Relaxed structures from a DFT study of one added water molecule (whole or as two hydroxyls) in amorphous In-Ga-Zn oxide (In:Ga:Zn = 1:3:2)

They can include metastable forms and reference structures, such as a clean host or a free molecule. Learned potentials proposed many of the starting structures, and made any amorphous part.

A periodic cell (Ga36H2In12O97Zn24), relaxed in r2SCAN:
171
Lattice="12.9185 0 0 0 12.9185 0 0 0 12.9185" pbc="T T T"
O 2.525 2.398 0.124
O 10.66 11.822 0.238
Ga 10.342 4.778 0.26
O 2.04 5.223 0.357
Zn 4.752 8.914 0.461
O 6.667 3.154 0.603
O 4.705 10.947 0.586
Zn 6.524 1.314 0.67
Zn 7.672 6.454 0.657
O 7.113 12.367 0.667
Ga 11.026 1.722 0.881
O 1.276 7.927 0.97
In 2.551 11.262 0.99
O 11.4 3.537 1.146
O 5.359 5.505 1.306
O 11.388 8.104 1.283
O 0.451 10.764 1.341
O 9.234 5.572 1.431
O 8.472 9.816 1.446
O 12.508 0.77 1.481
Ga 12 11.922 1.508
In 8.976 12.037 1.456
Zn 1.422 1.554 1.604
Ga 5.663 12.029 1.864
O 9.658 1.149 1.957
Ga 5.591 3.834 1.977
Ga 12.86 7.381 2.105
O 2.541 0.081 2.235
O 7.253 7.251 2.329
O 4.82 8.398 2.313
Zn 10.189 9.217 2.326
In 2.252 4.723 2.366
O 5.906 0.865 2.558
O 0.951 3.156 2.649
O 3.935 3.342 2.713
Ga 5.336 6.698 2.728
Zn 6.897 9.112 2.738
Ga 12.223 3.959 2.787
O 0.013 5.69 2.822
O 2.608 10.148 2.805
O 11.146 10.889 2.863
Zn 2.847 8.201 3.09
Zn 8.921 6.442 3.166
O 5.877 10.79 3.173
O 3.28 6.262 3.265
Zn 0.66 10.238 3.375
O 6.648 3.624 3.479
O 8.555 11.84 3.492
O 0.507 8.319 3.586
Zn 9.965 1.767 3.84
O 9.795 8.069 3.799
Ga 6.698 1.794 3.957
Ga 2.36 12.724 4.044
O 10.982 3.518 4.07
Zn 4.124 10.348 4.077
Ga 10.18 11.633 4.273
Ga 3.742 2.578 4.397
O 5.824 6.288 4.458
O 0.762 11.864 4.519
Zn 7.133 11.199 4.607
O 11.054 0.247 4.652
O 8.711 5.304 4.749
O 2.286 1.497 4.777
O 8.278 1.654 4.808
Zn 12.872 6.933 4.836
Ga 6.93 4.867 4.922
O 3.771 8.667 4.93
O 7.253 9.164 4.855
O 3.809 12.028 4.879
O 5.292 1.826 5.204
Zn 3.337 5.636 5.21
Ga 9.039 8.8 5.271
Ga 10.362 4.715 5.408
O 9.887 10.454 5.647
Ga 12.582 12.836 5.635
O 3.243 3.787 5.682
O 1.502 6.257 5.74
O 11.391 6.2 5.777
In 5.63 8.083 5.863
O 6.699 12.204 6.134
Zn 4.722 0.043 6.231
Zn 7.988 0.782 6.516
O 12.753 1.475 6.524
O 6.205 4.254 6.467
In 2.398 8.039 6.493
O 0.067 8.686 6.458
In 1.816 2.408 6.7
O 4.141 6.724 6.665
O 9.365 8.033 6.887
O 10.311 3.819 7.014
Ga 5.368 2.721 7.083
O 9.712 0.247 7.207
O 6.834 6.908 7.168
O 2.359 10.025 7.215
O 3.818 1.568 7.331
O 12.496 11.717 7.299
In 11.384 7.715 7.398
O 5.471 9.609 7.425
Ga 0.546 10.114 7.506
In 10.839 1.924 7.596
Zn 0.842 5.659 7.572
In 10.118 11.184 7.632
Ga 6.398 11.185 7.673
O 6.784 1.691 7.814
O 0.768 3.796 7.827
In 5.358 5.702 7.942
Ga 8.229 7.414 8.174
O 4.855 12.212 8.154
O 1.985 7.031 8.318
O 8.075 10.975 8.384
O 10.948 9.5 8.528
O 4.79 3.845 8.594
Zn 10.612 4.99 8.56
O 12.147 6.3 8.707
In 3.843 10.364 8.66
Zn 0.154 0.043 8.806
O 1.593 1.376 8.764
Ga 3.361 0.62 8.896
O 9.105 6.063 9.098
O 0.528 9.569 9.332
O 11.947 1.559 9.36
O 9.278 2.205 9.359
Ga 0.39 2.903 9.404
Ga 7.544 1.67 9.482
O 2.633 11.907 9.532
Ga 1.478 8.019 9.703
O 5.18 7.011 9.849
O 7.72 8.243 9.754
H 4.242 7.286 9.882
O 11.54 3.987 9.982
O 3.164 8.815 10.018
O 10.3 11.58 9.998
Ga 11.754 10.133 10.075
Ga 8.472 11.521 10.097
Ga 4.857 3.213 10.283
O 5.389 10.33 10.291
O 7.358 0.063 10.397
O 3.894 1.634 10.382
Ga 6.077 8.624 10.441
O 12.772 11.794 10.533
O 6.674 2.91 10.627
Ga 10.427 2.709 10.684
Zn 12.651 5.531 10.656
O 1.116 3.94 10.752
Zn 8.409 6.641 10.767
H 3.077 9.228 10.909
Ga 1.632 11.503 11.006
O 1.017 7.003 11.147
Zn 11.179 12.636 11.412
O 4.139 4.344 11.513
O 11.754 9.137 11.639
O 7.91 10.694 11.605
In 5.988 11.773 11.719
O 9.319 3.773 11.942
O 7.066 5.643 11.889
O 10.9 1.508 11.983
Ga 7.48 3.841 12.01
Ga 2.383 3.915 12.031
Ga 3.396 1.085 12.122
O 2.041 10.056 12.068
Zn 5.054 5.96 12.213
O 11.369 5.958 12.177
O 9.096 7.743 12.288
O 6.398 8.473 12.328
O 2.147 12.701 12.31
O 3.859 7.452 12.436
Ga 10.933 7.707 12.456
O 5.052 0.536 12.574
Ga 2.135 6.95 12.614
Ga 8.067 9.24 12.657
Zn 0.365 9.386 12.844

A periodic cell (Ga36H2In12O97Zn24), relaxed in HSE06:
171
Lattice="12.9185 0 0 0 12.9185 0 0 0 12.9185" pbc="T T T"
O 2.537 2.395 0.113
Ga 10.353 4.777 0.262
O 10.656 11.834 0.257
O 2.049 5.214 0.354
Zn 4.748 8.907 0.465
O 6.667 3.146 0.613
Zn 7.725 6.476 0.648
O 4.702 10.956 0.596
Zn 6.491 1.305 0.67
O 7.116 12.359 0.667
Ga 11.028 1.72 0.875
O 1.243 7.911 0.935
In 2.55 11.271 0.993
O 11.399 3.533 1.15
O 5.322 5.485 1.331
O 11.378 8.109 1.28
O 0.451 10.774 1.338
O 9.262 5.583 1.435
O 8.467 9.818 1.436
O 12.506 0.771 1.475
Ga 12 11.926 1.518
In 8.973 12.045 1.458
Zn 1.421 1.557 1.596
Ga 5.683 12.005 1.868
O 9.669 1.142 1.954
Ga 5.6 3.824 1.99
Ga 12.852 7.387 2.094
O 2.524 0.077 2.241
In 2.301 4.7 2.344
O 7.247 7.238 2.319
O 4.817 8.383 2.317
Zn 10.183 9.222 2.327
O 5.916 0.843 2.561
O 0.961 3.184 2.631
O 3.948 3.318 2.722
Ga 5.346 6.694 2.731
Ga 12.227 3.966 2.785
O 12.878 5.709 2.841
Zn 6.909 9.098 2.753
O 2.611 10.14 2.789
O 11.156 10.886 2.869
Zn 2.85 8.19 3.115
Zn 8.918 6.437 3.176
O 5.882 10.779 3.181
O 3.266 6.24 3.275
Zn 0.671 10.231 3.369
O 6.649 3.617 3.489
O 8.569 11.817 3.484
O 0.52 8.306 3.575
Zn 9.969 1.759 3.841
O 9.758 8.085 3.8
Ga 6.693 1.787 3.958
Ga 2.354 12.726 4.047
O 10.992 3.513 4.069
Zn 4.116 10.35 4.07
Ga 10.188 11.623 4.273
Ga 3.742 2.574 4.412
O 5.835 6.295 4.458
O 0.761 11.868 4.518
Zn 7.144 11.195 4.609
O 11.055 0.231 4.665
O 8.71 5.284 4.749
O 2.289 1.493 4.788
O 8.273 1.63 4.797
Zn 12.882 6.857 4.785
Ga 6.927 4.867 4.925
O 3.764 8.671 4.945
O 7.244 9.159 4.874
O 3.797 12.025 4.881
O 5.294 1.827 5.205
Zn 3.318 5.635 5.222
Ga 9.029 8.803 5.286
Ga 10.365 4.704 5.407
Ga 12.587 12.835 5.64
O 3.217 3.783 5.673
O 9.869 10.46 5.654
O 11.38 6.201 5.757
O 1.496 6.267 5.754
In 5.616 8.087 5.875
O 6.702 12.201 6.137
Zn 4.722 0.046 6.224
Zn 7.995 0.78 6.52
O 12.756 1.478 6.519
O 6.189 4.258 6.46
In 2.384 8.042 6.5
O 0.076 8.698 6.463
In 1.817 2.408 6.7
O 4.135 6.728 6.666
O 9.371 8.028 6.895
O 10.324 3.807 7.01
Ga 5.383 2.722 7.098
O 9.724 0.253 7.222
O 6.822 6.916 7.17
O 2.357 10.011 7.241
O 3.83 1.582 7.334
O 12.517 11.725 7.297
In 11.396 7.724 7.365
O 5.465 9.618 7.429
Ga 0.543 10.115 7.519
In 10.853 1.924 7.597
Zn 0.832 5.665 7.579
In 10.111 11.19 7.63
Ga 6.394 11.188 7.673
O 6.8 1.701 7.823
O 0.791 3.798 7.832
In 5.351 5.711 7.933
O 4.849 12.213 8.146
Ga 8.226 7.402 8.17
O 1.98 7.042 8.318
O 8.074 10.992 8.381
O 10.976 9.525 8.497
O 4.824 3.859 8.603
Zn 10.592 4.99 8.561
O 1.602 1.376 8.748
O 12.12 6.306 8.68
In 3.844 10.374 8.663
Zn 0.159 0.048 8.806
Ga 3.366 0.627 8.891
O 9.069 6.042 9.097
O 11.959 1.572 9.348
O 0.528 9.567 9.34
O 9.284 2.207 9.371
Ga 0.399 2.904 9.397
Ga 7.552 1.677 9.493
O 2.645 11.917 9.542
Ga 1.491 8.029 9.704
O 7.716 8.243 9.743
O 5.179 7.039 9.822
H 4.244 7.305 9.876
O 11.533 3.991 9.98
O 3.164 8.838 10.03
O 10.298 11.568 10.007
Ga 11.755 10.134 10.069
Ga 8.473 11.528 10.092
Ga 4.864 3.219 10.285
O 5.397 10.343 10.285
O 7.366 0.067 10.395
O 3.888 1.649 10.374
Ga 6.077 8.635 10.43
O 12.777 11.796 10.531
O 6.677 2.909 10.642
Ga 10.428 2.717 10.689
Zn 12.642 5.533 10.651
O 1.105 3.925 10.759
Zn 8.381 6.644 10.762
H 3.058 9.254 10.914
Ga 1.635 11.515 11.007
O 1.033 6.988 11.127
Zn 11.178 12.628 11.421
O 4.132 4.343 11.506
O 11.748 9.134 11.63
O 7.905 10.698 11.594
In 5.996 11.77 11.714
O 7.064 5.637 11.912
O 10.903 1.51 11.979
Ga 7.483 3.838 12.025
O 9.32 3.772 11.957
Ga 2.381 3.908 12.023
Ga 3.402 1.083 12.109
O 2.041 10.072 12.07
O 11.359 5.967 12.175
Zn 5.045 5.94 12.252
O 9.087 7.752 12.285
O 6.393 8.492 12.316
O 2.158 12.704 12.311
O 3.853 7.439 12.444
O 5.06 0.53 12.534
Ga 10.925 7.715 12.457
Ga 2.13 6.94 12.604
Ga 8.059 9.252 12.65
Zn 0.364 9.397 12.838

A periodic cell (Ga36H2In12O97Zn24), relaxed in r2SCAN:
171
Lattice="12.9185 0 0 0 12.9185 0 0 0 12.9185" pbc="T T T"
O 2.41 2.271 0.054
Ga 10.355 4.826 0.303
O 10.72 11.797 0.272
O 2.082 5.178 0.414
Zn 4.8 8.832 0.494
Zn 6.499 1.324 0.678
O 6.702 3.16 0.666
O 4.721 10.912 0.661
O 7.131 12.374 0.668
Zn 7.461 6.357 0.753
Ga 11.064 1.754 0.924
O 1.333 7.919 0.99
O 11.406 3.57 1.204
O 0.584 10.804 1.227
In 2.658 11.317 1.178
O 11.495 8.153 1.294
O 5.496 5.579 1.388
O 9.19 5.616 1.427
O 8.559 9.835 1.423
In 9.003 12.067 1.423
O 12.546 0.777 1.499
Ga 12.093 11.919 1.493
Zn 1.434 1.589 1.689
Ga 5.73 12.026 1.899
O 9.689 1.16 1.974
Ga 5.631 3.894 2.026
Ga 0.007 7.378 2.162
O 2.566 0.146 2.321
Zn 10.253 9.24 2.312
O 7.277 7.336 2.392
O 4.74 8.41 2.359
In 2.254 4.767 2.466
O 5.948 0.859 2.589
O 0.974 3.163 2.722
O 3.96 3.373 2.726
Ga 12.249 3.984 2.838
O 0.102 5.677 2.806
Ga 5.357 6.758 2.814
Zn 7.034 9.177 2.772
O 11.39 10.841 2.919
O 2.598 10.215 2.96
Zn 8.944 6.478 3.172
Zn 2.855 8.236 3.218
O 5.968 10.787 3.202
O 3.277 6.283 3.404
O 6.683 3.663 3.535
Zn 0.619 10.279 3.459
O 8.684 11.748 3.456
O 0.603 8.339 3.621
O 9.883 8.09 3.796
Zn 9.981 1.803 3.86
Ga 6.697 1.832 3.984
O 11.007 3.561 4.125
Zn 4.225 10.353 4.147
Ga 2.401 12.724 4.13
Ga 10.306 11.618 4.248
Ga 3.737 2.644 4.433
O 5.889 6.331 4.523
O 11.088 0.279 4.628
Zn 7.245 11.233 4.627
O 0.786 11.904 4.597
O 2.332 1.498 4.848
O 8.29 1.635 4.803
O 8.764 5.355 4.788
O 7.355 9.202 4.892
O 3.913 12.066 4.868
Ga 6.98 4.897 4.994
O 3.912 8.687 5.011
Zn 0.001 7.281 5.117
O 5.296 1.899 5.234
Ga 9.143 8.825 5.278
Zn 3.332 5.747 5.358
Ga 10.428 4.794 5.463
O 3.067 3.88 5.612
O 9.957 10.493 5.654
Ga 12.576 12.89 5.668
O 11.511 6.227 5.896
In 5.781 8.058 5.913
O 1.589 6.605 6.092
O 6.728 12.244 6.123
Zn 4.756 0.106 6.243
Zn 8.039 0.796 6.528
O 6.196 4.296 6.513
O 12.743 8.827 6.451
O 12.748 1.517 6.561
In 1.817 2.434 6.725
In 2.716 8.243 6.745
O 4.226 6.759 6.785
O 9.391 8.046 6.888
O 10.341 3.883 7.073
O 2.324 10.274 7.053
O 9.757 0.289 7.226
Ga 5.46 2.739 7.162
O 6.909 6.877 7.246
O 12.439 11.771 7.327
O 3.86 1.617 7.357
O 5.493 9.637 7.409
Ga 0.541 10.187 7.426
In 10.855 1.977 7.64
Zn 0.858 5.666 7.608
In 11.349 7.761 7.589
Ga 6.414 11.212 7.646
In 10.136 11.214 7.641
O 6.86 1.68 7.849
O 0.708 3.797 7.824
In 5.396 5.743 8.143
Ga 8.27 7.507 8.232
O 4.87 12.214 8.171
O 8.085 11.009 8.37
Zn 10.701 5.032 8.612
O 4.941 3.792 8.69
O 10.765 9.505 8.66
In 3.848 10.354 8.665
Zn 0.155 0.083 8.821
O 1.617 1.398 8.78
O 2.643 5.702 8.845
O 12.32 6.348 8.765
Ga 3.382 0.614 8.882
O 2.976 8.394 8.964
O 9.324 6.263 9.151
H 2.919 6.595 9.152
O 0.412 9.58 9.214
O 11.973 1.608 9.409
O 9.317 2.222 9.417
Ga 0.412 2.946 9.436
Ga 7.595 1.633 9.535
O 2.62 11.9 9.496
H 2.346 5.18 9.619
O 7.727 8.332 9.793
O 5.355 6.819 9.977
O 11.615 4.034 10.055
Ga 11.713 10.173 10.097
Ga 8.462 11.479 10.111
O 10.287 11.63 10.06
Ga 1.614 8.537 10.172
O 7.331 0.013 10.4
O 3.919 1.558 10.409
Ga 4.919 3.122 10.356
O 5.21 10.185 10.39
Ga 6.007 8.493 10.451
O 12.775 11.832 10.545
Ga 10.48 2.739 10.73
O 6.728 2.816 10.734
O 1.288 4.035 10.68
Zn 12.713 5.63 10.689
Zn 8.409 6.684 10.792
Ga 1.624 11.47 10.963
O 1.2 7.002 11.098
Zn 11.191 12.667 11.447
O 4.193 4.245 11.593
O 11.824 9.118 11.621
O 1.881 9.761 11.583
O 7.866 10.673 11.618
In 5.954 11.701 11.732
Zn 5.072 6.027 11.776
O 7.132 5.612 11.891
O 10.96 1.533 12.028
O 9.376 3.781 11.985
Ga 3.392 0.994 12.126
Ga 7.532 3.826 12.066
Ga 2.427 3.87 12.095
O 11.46 5.977 12.25
O 9.173 7.778 12.261
O 2.297 12.46 12.337
O 3.894 7.439 12.409
O 6.433 8.423 12.369
Ga 10.976 7.727 12.478
O 5.047 0.486 12.617
Ga 2.203 6.904 12.665
Ga 8.092 9.204 12.655
Zn 0.397 9.355 12.882

A periodic cell (Ga36H2In12O97Zn24), relaxed in HSE06:
171
Lattice="12.9185 0 0 0 12.9185 0 0 0 12.9185" pbc="T T T"
O 2.425 2.262 0.037
Ga 10.34 4.826 0.311
O 10.722 11.816 0.286
O 2.098 5.17 0.41
Zn 4.795 8.818 0.493
Zn 6.46 1.315 0.689
O 6.678 3.153 0.671
O 4.714 10.926 0.679
O 7.137 12.366 0.674
Zn 7.442 6.337 0.769
Ga 11.065 1.753 0.917
O 1.32 7.905 0.969
O 11.388 3.569 1.21
O 0.592 10.816 1.206
In 2.66 11.336 1.194
O 11.494 8.141 1.292
O 5.515 5.582 1.427
O 9.18 5.622 1.429
O 8.586 9.843 1.402
In 9.008 12.08 1.423
O 12.546 0.781 1.486
Ga 12.104 11.924 1.491
Zn 1.435 1.594 1.677
Ga 5.753 11.994 1.905
O 9.701 1.153 1.972
Ga 5.629 3.896 2.044
Ga 0.011 7.371 2.152
O 2.552 0.149 2.332
O 4.673 8.382 2.345
Zn 10.28 9.25 2.31
O 7.267 7.365 2.386
In 2.255 4.766 2.458
O 5.952 0.83 2.596
O 0.977 3.172 2.708
O 3.96 3.375 2.741
Ga 12.251 3.983 2.831
O 0.095 5.672 2.782
Ga 5.378 6.786 2.824
Zn 7.15 9.204 2.799
O 11.413 10.847 2.921
O 2.591 10.222 2.959
Zn 8.935 6.487 3.177
Zn 2.843 8.223 3.232
O 5.989 10.76 3.205
O 3.244 6.258 3.434
O 8.702 11.709 3.444
O 6.685 3.654 3.542
Zn 0.627 10.279 3.464
O 0.605 8.331 3.609
O 9.846 8.12 3.793
Zn 9.983 1.799 3.863
Ga 6.689 1.825 3.983
O 11.016 3.562 4.123
Zn 4.224 10.344 4.13
Ga 2.403 12.725 4.138
Ga 10.319 11.608 4.247
Ga 3.731 2.649 4.447
O 5.918 6.346 4.522
O 11.089 0.266 4.636
Zn 7.254 11.24 4.634
O 0.79 11.91 4.606
O 8.282 1.605 4.789
O 8.772 5.344 4.782
O 2.339 1.493 4.864
O 7.367 9.21 4.921
O 3.911 12.057 4.866
Ga 6.987 4.898 4.992
O 3.927 8.685 5.025
Zn 0.011 7.298 5.13
O 5.294 1.904 5.23
Ga 9.151 8.835 5.301
Zn 3.293 5.742 5.377
Ga 10.439 4.791 5.462
O 3.05 3.871 5.627
O 9.956 10.505 5.665
Ga 12.578 12.89 5.674
O 11.511 6.23 5.887
In 5.787 8.059 5.916
O 1.585 6.643 6.135
O 6.731 12.243 6.131
Zn 4.757 0.107 6.234
O 12.698 8.854 6.431
Zn 8.044 0.8 6.534
O 6.205 4.294 6.506
O 12.748 1.517 6.559
In 1.815 2.43 6.73
O 4.236 6.746 6.785
In 2.758 8.243 6.767
O 9.398 8.037 6.9
O 10.353 3.872 7.067
O 2.317 10.25 7.068
O 9.768 0.299 7.24
Ga 5.47 2.742 7.165
O 6.911 6.889 7.242
O 12.45 11.772 7.325
O 3.876 1.622 7.359
O 5.489 9.638 7.416
Ga 0.533 10.176 7.421
In 10.869 1.979 7.647
Zn 0.836 5.664 7.62
In 11.352 7.776 7.583
Ga 6.411 11.21 7.648
In 10.136 11.228 7.643
O 0.712 3.792 7.826
O 6.869 1.691 7.855
In 5.418 5.745 8.13
Ga 8.27 7.497 8.236
O 4.864 12.207 8.165
O 8.085 11.026 8.369
Zn 10.673 5.027 8.615
O 10.774 9.525 8.646
O 4.965 3.808 8.687
In 3.848 10.36 8.67
Zn 0.164 0.083 8.816
O 1.627 1.397 8.759
O 12.283 6.352 8.758
Ga 3.388 0.615 8.872
O 2.614 5.706 8.86
O 2.987 8.403 8.973
O 9.275 6.23 9.157
H 2.91 6.59 9.159
O 0.403 9.556 9.203
O 11.986 1.61 9.4
O 9.319 2.226 9.427
Ga 0.41 2.947 9.433
Ga 7.599 1.639 9.541
O 2.626 11.903 9.498
H 2.323 5.188 9.632
O 7.728 8.338 9.785
O 5.377 6.832 9.952
O 11.602 4.029 10.054
Ga 11.717 10.169 10.093
Ga 8.466 11.485 10.108
O 10.288 11.622 10.07
Ga 1.613 8.533 10.165
Ga 4.917 3.122 10.343
O 7.341 0.016 10.398
O 3.911 1.567 10.395
Ga 6.013 8.508 10.442
O 5.218 10.197 10.387
O 12.783 11.824 10.539
O 6.721 2.815 10.737
Ga 10.465 2.752 10.742
O 1.274 4.025 10.687
Zn 12.693 5.629 10.691
Zn 8.387 6.689 10.801
Ga 1.63 11.47 10.962
O 1.196 7.001 11.091
Zn 11.196 12.666 11.446
O 4.181 4.247 11.566
O 11.819 9.118 11.619
O 1.874 9.76 11.564
O 7.86 10.675 11.608
Zn 5.06 6.03 11.73
In 5.966 11.699 11.728
O 7.116 5.603 11.898
O 10.958 1.538 12.023
O 9.358 3.776 12.003
Ga 3.399 0.985 12.106
Ga 7.513 3.82 12.076
Ga 2.427 3.863 12.087
O 11.434 5.977 12.249
O 9.172 7.791 12.25
O 2.313 12.45 12.334
O 3.886 7.429 12.39
O 6.429 8.442 12.36
Ga 10.969 7.73 12.478
O 5.059 0.479 12.569
Ga 8.091 9.21 12.646
Ga 2.2 6.894 12.654
Zn 0.406 9.356 12.872
